Relaxed structures from a DFT study of S at the coincidence interface of Mo(110) with N-terminated TiN(111)

They can include metastable forms and reference structures, such as a clean host or a free molecule. Learned potentials proposed many of the starting structures, and made any amorphous part.

A slab (Mo83N52STi39), relaxed in r2SCAN with the first 40 atoms held:
175
Lattice="7.2762 2.5725 0 -1.819 12.8626 0 0 0 32.88" pbc="T T F"
Ti 1.447 0.794 12.41
Ti 2.827 3.326 12.444
Ti 5.783 3.336 12.438
Ti 1.125 11.125 12.406
Ti 4.052 11.103 12.439
Ti 2.544 13.684 12.387
Ti 5.472 13.695 12.376
Ti -0.108 3.313 12.483
Ti 4.223 5.902 12.506
Ti -0.28 8.522 12.495
Ti 5.615 8.504 12.55
Ti 1.272 5.947 12.568
Ti 2.655 8.497 12.605
N 1.364 2.379 13.618
N 4.292 2.438 13.577
N 1.12 12.862 13.637
N 5.439 15.36 13.578
N 2.763 4.922 13.72
N 5.657 4.893 13.733
N -0.326 10.363 13.742
N 4.077 12.933 13.737
N -0.099 4.889 13.768
N 4.308 7.502 13.803
N 2.532 10.395 13.789
N 5.403 10.395 13.829
N 1.118 7.726 13.937
Mo 1.327 3.854 15.044
Mo 4.039 3.883 15.068
Mo 5.771 6.43 15.09
Mo 2.882 6.502 15.072
Mo 1.113 11.383 15.127
Mo 5.624 13.909 15.115
Mo 2.06 1.147 15.241
Mo 6.667 3.719 15.226
Mo -0.511 8.806 15.199
Mo 3.935 11.397 15.161
Mo 2.918 13.994 15.183
Mo 0.17 6.25 15.302
Mo 4.79 8.903 15.285
Mo 2.164 9.014 15.379
S 4.096 10.032 5.373
N 2.799 10.234 6.417
N 5.406 10.244 6.408
N 1.368 2.523 6.515
N 4.312 2.515 6.507
N 5.702 5.095 6.54
N -0.284 10.18 6.548
N 1.13 12.778 6.521
N 5.447 15.36 6.5
N -0.187 5.103 6.566
N 2.753 5.092 6.555
N 1.201 7.646 6.562
N 4.052 12.776 6.567
N 4.155 7.624 6.674
Ti -0.094 1.63 7.298
Ti 2.837 1.649 7.294
Ti 1.298 4.205 7.346
Ti 4.236 4.206 7.322
Ti -0.269 6.763 7.341
Ti 1.181 9.325 7.343
Ti -0.365 11.932 7.303
Ti 3.964 14.524 7.306
Ti 2.67 6.744 7.418
Ti 5.651 6.746 7.408
Ti 2.558 12.002 7.412
Ti 5.511 12 7.431
Ti 4.116 9.205 7.631
N 1.435 0.793 8.791
N 2.815 3.374 8.826
N 5.768 3.367 8.804
N -0.251 8.494 8.832
N 1.192 11.049 8.811
N 2.562 13.645 8.791
N 5.509 13.637 8.803
N -0.125 3.376 8.857
N 1.268 5.944 8.876
N 4.213 5.927 8.898
N 2.673 8.494 8.911
N 5.627 8.51 8.901
N 4.104 11.052 8.887
Ti 1.367 2.471 9.963
Ti 4.317 2.475 9.962
Ti 5.7 5.046 9.986
Ti 2.757 5.054 10.016
Ti -0.283 10.215 10.008
Ti 1.103 12.78 9.977
Ti 4.043 12.775 10.012
Ti 5.444 15.342 9.959
Ti -0.175 5.081 10.069
Ti 1.245 7.647 10.095
Ti 4.175 7.635 10.135
Ti 2.641 10.218 10.058
Ti 5.602 10.228 10.079
N -0.068 1.633 11.196
N 2.872 1.644 11.176
N 4.268 4.203 11.225
N -0.344 11.939 11.181
N 2.589 11.943 11.219
N 3.994 14.513 11.175
N 1.323 4.205 11.267
N -0.208 6.782 11.335
N 2.723 6.771 11.34
N 5.67 6.766 11.304
N 1.195 9.36 11.301
N 4.123 9.358 11.338
N 5.536 11.942 11.252
Mo 2.982 2.508 17.337
Mo 5.73 2.49 17.341
Mo 0.26 2.513 17.374
Mo 2.101 5.076 17.388
Mo 4.809 5.093 17.384
Mo -0.622 12.757 17.374
Mo 2.096 12.764 17.407
Mo 4.817 12.764 17.417
Mo -0.644 5.05 17.469
Mo 1.178 7.625 17.495
Mo 3.91 7.621 17.484
Mo 0.256 10.209 17.453
Mo 3.002 10.23 17.519
Mo 5.721 10.217 17.493
Mo 2.086 1.211 19.626
Mo 1.204 3.775 19.637
Mo 3.926 3.779 19.626
Mo 6.645 3.781 19.619
Mo 2.98 14.074 19.646
Mo 0.278 6.341 19.682
Mo 3.012 6.345 19.664
Mo 5.743 6.34 19.656
Mo -0.656 8.92 19.678
Mo 2.082 8.925 19.695
Mo 4.82 8.915 19.697
Mo -1.576 11.506 19.652
Mo 1.149 11.503 19.662
Mo 3.885 11.506 19.678
Mo 0.265 2.49 21.861
Mo 2.987 2.494 21.876
Mo 5.714 2.488 21.882
Mo -0.633 5.061 21.89
Mo 2.097 5.052 21.887
Mo 4.818 5.061 21.865
Mo 1.185 7.635 21.895
Mo 3.914 7.634 21.897
Mo 0.271 10.224 21.883
Mo 2.999 10.214 21.888
Mo 5.728 10.222 21.902
Mo -0.648 12.793 21.865
Mo 2.09 12.81 21.882
Mo 4.82 12.797 21.886
Mo 2.11 1.194 24.102
Mo 1.198 3.784 24.11
Mo 3.943 3.77 24.127
Mo 6.646 3.797 24.051
Mo 0.274 6.352 24.139
Mo 3.009 6.353 24.139
Mo 5.751 6.353 24.149
Mo -0.656 8.923 24.116
Mo 4.814 8.922 24.144
Mo -1.572 11.532 24.121
Mo 1.165 11.492 24.061
Mo 3.871 11.518 24.133
Mo 2.998 14.076 24.146
Mo 2.071 8.927 24.155
Mo 0.362 2.442 26.23
Mo 3.072 2.579 26.187
Mo 2.119 5.071 26.235
Mo 4.883 5.059 26.211
Mo 2.934 10.224 26.214
Mo 5.701 10.208 26.235
Mo 0.173 10.262 26.236
Mo 4.747 12.69 26.201
Mo -0.626 5.057 26.26
Mo 1.176 7.649 26.258
Mo 3.914 7.639 26.258
Mo 0.601 12.762 26.401
Mo 5.366 15.384 26.406

A slab (Mo83N52STi39), relaxed in r2SCAN with the first 40 atoms held:
175
Lattice="7.2762 2.5725 0 -1.819 12.8626 0 0 0 32.88" pbc="T T F"
Ti 1.447 0.794 12.41
Ti 2.827 3.326 12.444
Ti 5.783 3.336 12.438
Ti 1.125 11.125 12.406
Ti 4.052 11.103 12.439
Ti 2.544 13.684 12.387
Ti 5.472 13.695 12.376
Ti -0.108 3.313 12.483
Ti 4.223 5.902 12.506
Ti -0.28 8.522 12.495
Ti 5.615 8.504 12.55
Ti 1.272 5.947 12.568
Ti 2.655 8.497 12.605
N 1.364 2.379 13.618
N 4.292 2.438 13.577
N 1.12 12.862 13.637
N 5.439 15.36 13.578
N 2.763 4.922 13.72
N 5.657 4.893 13.733
N -0.326 10.363 13.742
N 4.077 12.933 13.737
N -0.099 4.889 13.768
N 4.308 7.502 13.803
N 2.532 10.395 13.789
N 5.403 10.395 13.829
N 1.118 7.726 13.937
Mo 1.327 3.854 15.044
Mo 4.039 3.883 15.068
Mo 5.771 6.43 15.09
Mo 2.882 6.502 15.072
Mo 1.113 11.383 15.127
Mo 5.624 13.909 15.115
Mo 2.06 1.147 15.241
Mo 6.667 3.719 15.226
Mo -0.511 8.806 15.199
Mo 3.935 11.397 15.161
Mo 2.918 13.994 15.183
Mo 0.17 6.25 15.302
Mo 4.79 8.903 15.285
Mo 2.164 9.014 15.379
S 5.494 12.603 5.338
N -0.468 10.247 6.371
N 4.198 12.816 6.383
N 1.386 2.517 6.516
N 4.342 2.51 6.521
N 5.706 5.102 6.537
N 2.606 10.207 6.533
N 1.112 12.765 6.517
N 5.446 15.367 6.547
N -0.173 5.086 6.579
N 2.765 5.099 6.553
N 4.157 7.645 6.584
N 1.22 7.656 6.576
N 5.562 10.175 6.661
Ti 2.853 1.644 7.294
Ti -0.093 1.67 7.314
Ti 1.311 4.21 7.343
Ti 4.239 4.232 7.323
Ti 1.125 9.329 7.306
Ti 2.579 11.893 7.295
Ti -0.223 6.741 7.436
Ti 2.7 6.78 7.393
Ti 5.64 6.785 7.377
Ti 4.07 9.31 7.414
Ti -0.373 12.004 7.392
Ti 3.953 14.581 7.392
Ti 5.514 11.769 7.582
N 1.445 0.795 8.785
N 2.824 3.374 8.831
N 5.774 3.369 8.801
N 1.153 11.063 8.785
N 2.587 13.637 8.772
N 5.508 13.634 8.835
N -0.115 3.363 8.857
N 1.279 5.939 8.895
N 4.214 5.935 8.879
N -0.245 8.501 8.877
N 2.673 8.504 8.881
N 5.619 8.489 8.918
N 4.073 11.057 8.867
Ti 1.375 2.466 9.959
Ti 4.317 2.49 9.975
Ti 5.7 5.043 9.983
Ti 2.754 5.059 10.019
Ti -0.29 10.227 10.014
Ti 2.639 10.211 10.022
Ti 1.126 12.79 9.973
Ti 4.035 12.8 10.001
Ti 5.45 15.346 9.994
Ti -0.172 5.058 10.072
Ti 1.235 7.647 10.098
Ti 4.173 7.638 10.097
Ti 5.588 10.191 10.099
N -0.065 1.64 11.202
N 2.874 1.644 11.178
N 4.27 4.206 11.228
N -0.335 11.942 11.186
N 2.59 11.937 11.213
N 3.993 14.512 11.181
N 1.327 4.203 11.271
N -0.211 6.774 11.337
N 2.722 6.775 11.332
N 5.665 6.769 11.298
N 4.114 9.35 11.333
N 1.198 9.362 11.296
N 5.531 11.94 11.251
Mo 2.981 2.506 17.337
Mo 5.728 2.488 17.34
Mo 0.258 2.511 17.374
Mo 2.099 5.074 17.388
Mo 4.807 5.091 17.383
Mo -0.623 12.755 17.373
Mo 2.095 12.762 17.407
Mo 4.815 12.762 17.417
Mo -0.646 5.048 17.469
Mo 1.176 7.622 17.494
Mo 3.908 7.619 17.485
Mo 0.255 10.207 17.453
Mo 3 10.228 17.519
Mo 5.719 10.215 17.492
Mo 2.083 1.206 19.626
Mo 1.2 3.771 19.637
Mo 3.922 3.774 19.625
Mo 6.641 3.776 19.618
Mo 2.977 14.069 19.645
Mo 0.274 6.337 19.682
Mo 3.008 6.34 19.664
Mo 5.739 6.336 19.655
Mo -0.659 8.916 19.677
Mo 2.078 8.92 19.694
Mo 4.816 8.911 19.697
Mo -1.58 11.501 19.652
Mo 1.145 11.498 19.662
Mo 3.882 11.502 19.678
Mo 0.259 2.483 21.861
Mo 2.982 2.488 21.876
Mo 5.708 2.481 21.882
Mo 2.092 5.045 21.887
Mo -0.638 5.054 21.89
Mo 4.813 5.054 21.865
Mo 1.18 7.628 21.895
Mo 3.908 7.627 21.897
Mo 0.266 10.218 21.883
Mo 2.994 10.208 21.887
Mo 5.722 10.216 21.902
Mo -0.653 12.787 21.864
Mo 2.085 12.804 21.881
Mo 4.815 12.79 21.886
Mo 2.104 1.187 24.101
Mo 1.191 3.776 24.11
Mo 3.937 3.762 24.127
Mo 6.639 3.79 24.05
Mo 0.267 6.345 24.138
Mo 3.002 6.345 24.139
Mo 5.743 6.345 24.149
Mo -0.663 8.915 24.115
Mo 4.807 8.914 24.143
Mo -1.578 11.524 24.122
Mo 1.158 11.485 24.061
Mo 3.864 11.51 24.132
Mo 2.992 14.068 24.146
Mo 2.064 8.919 24.155
Mo 0.353 2.431 26.229
Mo 3.061 2.568 26.186
Mo 2.11 5.062 26.234
Mo 4.875 5.051 26.21
Mo 2.926 10.216 26.214
Mo 5.692 10.199 26.235
Mo 0.164 10.251 26.236
Mo 4.738 12.68 26.201
Mo -0.635 5.048 26.259
Mo 1.168 7.641 26.257
Mo 3.906 7.63 26.257
Mo 0.588 12.752 26.4
Mo 5.353 15.375 26.406

A slab (Mo83N52STi39), relaxed in r2SCAN with the first 40 atoms held:
175
Lattice="7.2762 2.5725 0 -1.819 12.8626 0 0 0 32.88" pbc="T T F"
Ti 1.447 0.794 12.41
Ti 2.827 3.326 12.444
Ti 5.783 3.336 12.438
Ti 1.125 11.125 12.406
Ti 4.052 11.103 12.439
Ti 2.544 13.684 12.387
Ti 5.472 13.695 12.376
Ti -0.108 3.313 12.483
Ti 4.223 5.902 12.506
Ti -0.28 8.522 12.495
Ti 5.615 8.504 12.55
Ti 1.272 5.947 12.568
Ti 2.655 8.497 12.605
N 1.364 2.379 13.618
N 4.292 2.438 13.577
N 1.12 12.862 13.637
N 5.439 15.36 13.578
N 2.763 4.922 13.72
N 5.657 4.893 13.733
N -0.326 10.363 13.742
N 4.077 12.933 13.737
N -0.099 4.889 13.768
N 4.308 7.502 13.803
N 2.532 10.395 13.789
N 5.403 10.395 13.829
N 1.118 7.726 13.937
Mo 1.327 3.854 15.044
Mo 4.039 3.883 15.068
Mo 5.771 6.43 15.09
Mo 2.882 6.502 15.072
Mo 1.113 11.383 15.127
Mo 5.624 13.909 15.115
Mo 2.06 1.147 15.241
Mo 6.667 3.719 15.226
Mo -0.511 8.806 15.199
Mo 3.935 11.397 15.161
Mo 2.918 13.994 15.183
Mo 0.17 6.25 15.302
Mo 4.79 8.903 15.285
Mo 2.164 9.014 15.379
S 1.175 7.664 4.883
N 1.366 2.527 6.521
N 4.309 2.506 6.504
N 5.704 5.091 6.535
N 1.241 7.629 6.498
N -0.294 10.196 6.547
N 1.091 12.784 6.503
N 4.042 12.768 6.514
N 5.428 15.363 6.498
N -0.178 5.101 6.588
N 2.773 5.104 6.573
N 4.156 7.63 6.6
N 2.62 10.194 6.564
N 5.573 10.181 6.591
Ti -0.098 1.632 7.292
Ti 2.837 1.63 7.282
Ti 1.304 4.212 7.343
Ti 4.251 4.193 7.316
Ti -0.387 11.93 7.293
Ti 2.559 11.93 7.306
Ti 5.495 11.914 7.337
Ti 3.958 14.486 7.282
Ti 5.649 6.77 7.37
Ti 4.082 9.344 7.385
Ti 1.15 9.425 7.423
Ti -0.302 6.748 7.464
Ti 2.772 6.738 7.465
N 1.43 0.793 8.797
N 2.818 3.378 8.844
N 5.762 3.375 8.812
N 1.159 11.046 8.831
N 2.554 13.642 8.797
N 5.495 13.632 8.816
N -0.117 3.374 8.868
N 1.287 5.944 8.908
N 4.213 5.945 8.885
N -0.234 8.481 8.885
N 2.688 8.49 8.908
N 5.632 8.505 8.907
N 4.096 11.053 8.87
Ti 1.371 2.464 9.951
Ti 4.319 2.477 9.957
Ti 2.756 5.053 10.024
Ti 5.702 5.053 9.981
Ti -0.309 10.199 10
Ti 2.651 10.194 10.036
Ti 1.105 12.766 9.961
Ti 4.032 12.775 9.968
Ti 5.436 15.343 9.955
Ti -0.158 5.065 10.076
Ti 1.251 7.636 10.104
Ti 4.183 7.654 10.106
Ti 5.593 10.214 10.066
N -0.068 1.633 11.195
N 2.873 1.637 11.172
N 4.272 4.203 11.227
N -0.346 11.935 11.177
N 2.589 11.936 11.209
N 5.523 11.938 11.248
N 3.992 14.505 11.169
N 1.328 4.2 11.276
N -0.21 6.78 11.337
N 2.732 6.775 11.339
N 5.671 6.769 11.302
N 1.195 9.36 11.299
N 4.122 9.357 11.336
Mo 2.981 2.506 17.338
Mo 5.728 2.489 17.34
Mo 0.259 2.511 17.375
Mo 2.099 5.074 17.388
Mo 4.807 5.091 17.383
Mo -0.624 12.755 17.373
Mo 2.094 12.762 17.406
Mo 4.815 12.762 17.417
Mo -0.645 5.048 17.468
Mo 1.176 7.622 17.494
Mo 3.909 7.619 17.484
Mo 0.254 10.207 17.453
Mo 2.999 10.228 17.519
Mo 5.719 10.215 17.492
Mo 2.083 1.206 19.626
Mo 1.2 3.771 19.638
Mo 3.922 3.774 19.625
Mo 6.641 3.776 19.618
Mo 2.977 14.069 19.646
Mo 0.274 6.337 19.682
Mo 3.008 6.34 19.664
Mo 5.74 6.336 19.655
Mo -0.659 8.916 19.677
Mo 2.078 8.92 19.694
Mo 4.816 8.911 19.697
Mo -1.58 11.501 19.652
Mo 1.145 11.498 19.662
Mo 3.882 11.502 19.678
Mo 0.26 2.483 21.862
Mo 2.982 2.488 21.876
Mo 5.708 2.482 21.882
Mo 2.092 5.046 21.887
Mo -0.637 5.055 21.89
Mo 4.813 5.055 21.865
Mo 1.181 7.628 21.895
Mo 3.909 7.628 21.897
Mo 0.266 10.218 21.882
Mo 2.994 10.208 21.888
Mo 5.723 10.216 21.902
Mo -0.653 12.787 21.865
Mo 2.085 12.804 21.882
Mo 4.815 12.791 21.886
Mo 2.104 1.185 24.104
Mo 1.192 3.777 24.11
Mo 3.937 3.762 24.126
Mo 6.64 3.79 24.05
Mo 0.269 6.345 24.138
Mo 3.003 6.346 24.139
Mo 5.745 6.345 24.149
Mo -0.661 8.916 24.115
Mo 4.808 8.915 24.143
Mo -1.579 11.523 24.119
Mo 1.158 11.485 24.061
Mo 3.865 11.51 24.133
Mo 2.991 14.068 24.146
Mo 2.066 8.919 24.155
Mo 0.358 2.435 26.23
Mo 3.066 2.573 26.188
Mo 2.113 5.064 26.235
Mo 4.878 5.051 26.211
Mo 2.93 10.216 26.214
Mo 5.695 10.2 26.235
Mo 0.169 10.255 26.235
Mo 4.743 12.684 26.199
Mo -0.633 5.048 26.26
Mo 1.17 7.641 26.257
Mo 3.908 7.63 26.258
Mo 0.597 12.755 26.402
Mo 5.362 15.378 26.405

A slab (Mo83N52STi39), relaxed in r2SCAN with the first 40 atoms held:
175
Lattice="7.2762 2.5725 0 -1.819 12.8626 0 0 0 32.88" pbc="T T F"
Ti 1.447 0.794 12.41
Ti 2.827 3.326 12.444
Ti 5.783 3.336 12.438
Ti 1.125 11.125 12.406
Ti 4.052 11.103 12.439
Ti 2.544 13.684 12.387
Ti 5.472 13.695 12.376
Ti -0.108 3.313 12.483
Ti 4.223 5.902 12.506
Ti -0.28 8.522 12.495
Ti 5.615 8.504 12.55
Ti 1.272 5.947 12.568
Ti 2.655 8.497 12.605
N 1.364 2.379 13.618
N 4.292 2.438 13.577
N 1.12 12.862 13.637
N 5.439 15.36 13.578
N 2.763 4.922 13.72
N 5.657 4.893 13.733
N -0.326 10.363 13.742
N 4.077 12.933 13.737
N -0.099 4.889 13.768
N 4.308 7.502 13.803
N 2.532 10.395 13.789
N 5.403 10.395 13.829
N 1.118 7.726 13.937
Mo 1.327 3.854 15.044
Mo 4.039 3.883 15.068
Mo 5.771 6.43 15.09
Mo 2.882 6.502 15.072
Mo 1.113 11.383 15.127
Mo 5.624 13.909 15.115
Mo 2.06 1.147 15.241
Mo 6.667 3.719 15.226
Mo -0.511 8.806 15.199
Mo 3.935 11.397 15.161
Mo 2.918 13.994 15.183
Mo 0.17 6.25 15.302
Mo 4.79 8.903 15.285
Mo 2.164 9.014 15.379
S 3.925 14.453 3.376
Ti 3.932 14.472 5.588
N 5.44 15.363 6.346
N 4.263 2.524 6.366
N 4.023 12.739 6.384
N 1.357 2.491 6.54
N 5.706 5.087 6.542
N -0.31 10.207 6.536
N 1.074 12.775 6.506
N -0.175 5.087 6.588
N 2.769 5.078 6.569
N 1.237 7.647 6.6
N 4.17 7.649 6.595
N 2.63 10.216 6.572
N 5.57 10.219 6.582
Ti -0.122 1.561 7.247
Ti -0.456 11.923 7.247
Ti 2.883 1.623 7.25
Ti 1.301 4.19 7.332
Ti 4.258 4.156 7.266
Ti 2.572 11.972 7.277
Ti 5.458 11.964 7.287
Ti -0.236 6.795 7.383
Ti 2.709 6.776 7.376
Ti 5.643 6.786 7.363
Ti 1.164 9.365 7.361
Ti 4.101 9.364 7.372
N 1.398 0.777 8.789
N 2.832 3.361 8.829
N -0.116 3.385 8.893
N 5.757 3.433 8.875
N 1.295 5.933 8.924
N 4.217 5.953 8.915
N -0.231 8.475 8.914
N 2.696 8.495 8.926
N 5.627 8.504 8.924
N 1.162 11.04 8.866
N 4.093 11.072 8.855
N 2.501 13.617 8.851
N 5.547 13.595 8.868
Ti 1.366 2.447 9.938
Ti 4.334 2.436 9.871
Ti 4.026 12.791 9.901
Ti 5.407 15.314 9.879
Ti 2.77 5.05 9.996
Ti 5.703 5.054 9.958
Ti -0.296 10.184 9.986
Ti 2.643 10.203 10.02
Ti 1.087 12.74 9.951
Ti -0.157 5.067 10.056
Ti 1.255 7.633 10.095
Ti 4.177 7.65 10.084
Ti 5.599 10.207 10.051
N -0.065 1.629 11.195
N 2.875 1.641 11.164
N 4.27 4.203 11.228
N -0.357 11.936 11.179
N 2.592 11.938 11.205
N 5.518 11.936 11.243
N 3.988 14.502 11.151
N 1.332 4.198 11.268
N -0.209 6.778 11.335
N 2.733 6.769 11.339
N 5.67 6.776 11.308
N 1.2 9.355 11.302
N 4.124 9.356 11.33
Mo 2.982 2.508 17.339
Mo 5.728 2.49 17.34
Mo 0.259 2.512 17.376
Mo 2.099 5.074 17.389
Mo 4.808 5.091 17.383
Mo -0.625 12.757 17.374
Mo 2.093 12.764 17.407
Mo 4.814 12.762 17.417
Mo -0.645 5.048 17.468
Mo 1.176 7.623 17.492
Mo 3.909 7.619 17.484
Mo 0.253 10.208 17.452
Mo 2.998 10.229 17.518
Mo 5.718 10.216 17.491
Mo 2.082 1.207 19.627
Mo 1.199 3.772 19.638
Mo 3.921 3.775 19.626
Mo 6.641 3.777 19.619
Mo 2.976 14.07 19.646
Mo 0.273 6.338 19.682
Mo 3.007 6.341 19.664
Mo 5.739 6.337 19.656
Mo -0.66 8.916 19.677
Mo 2.078 8.921 19.693
Mo 4.815 8.912 19.696
Mo -1.581 11.502 19.651
Mo 1.144 11.499 19.661
Mo 3.881 11.502 19.678
Mo 0.26 2.485 21.862
Mo 2.982 2.489 21.877
Mo 5.708 2.483 21.882
Mo 2.091 5.047 21.887
Mo -0.638 5.056 21.89
Mo 4.812 5.056 21.865
Mo 1.18 7.63 21.895
Mo 3.908 7.629 21.897
Mo 0.266 10.219 21.882
Mo 2.993 10.21 21.888
Mo 5.722 10.217 21.902
Mo -0.654 12.788 21.865
Mo 2.084 12.805 21.882
Mo 4.814 12.792 21.885
Mo 2.103 1.186 24.105
Mo 1.191 3.778 24.111
Mo 3.936 3.763 24.126
Mo 6.639 3.79 24.05
Mo 0.268 6.346 24.138
Mo 3.003 6.347 24.139
Mo 5.744 6.346 24.149
Mo -0.662 8.917 24.115
Mo 4.808 8.917 24.143
Mo -1.58 11.523 24.118
Mo 1.158 11.486 24.062
Mo 3.864 11.511 24.133
Mo 2.991 14.069 24.146
Mo 2.065 8.921 24.155
Mo 0.357 2.438 26.231
Mo 3.067 2.577 26.189
Mo 2.113 5.065 26.235
Mo 4.878 5.052 26.211
Mo 2.93 10.216 26.214
Mo 5.694 10.202 26.234
Mo 0.169 10.257 26.234
Mo 4.742 12.688 26.198
Mo -0.633 5.05 26.26
Mo 1.169 7.642 26.257
Mo 3.908 7.631 26.258
Mo 0.597 12.758 26.403
Mo 5.363 15.381 26.403
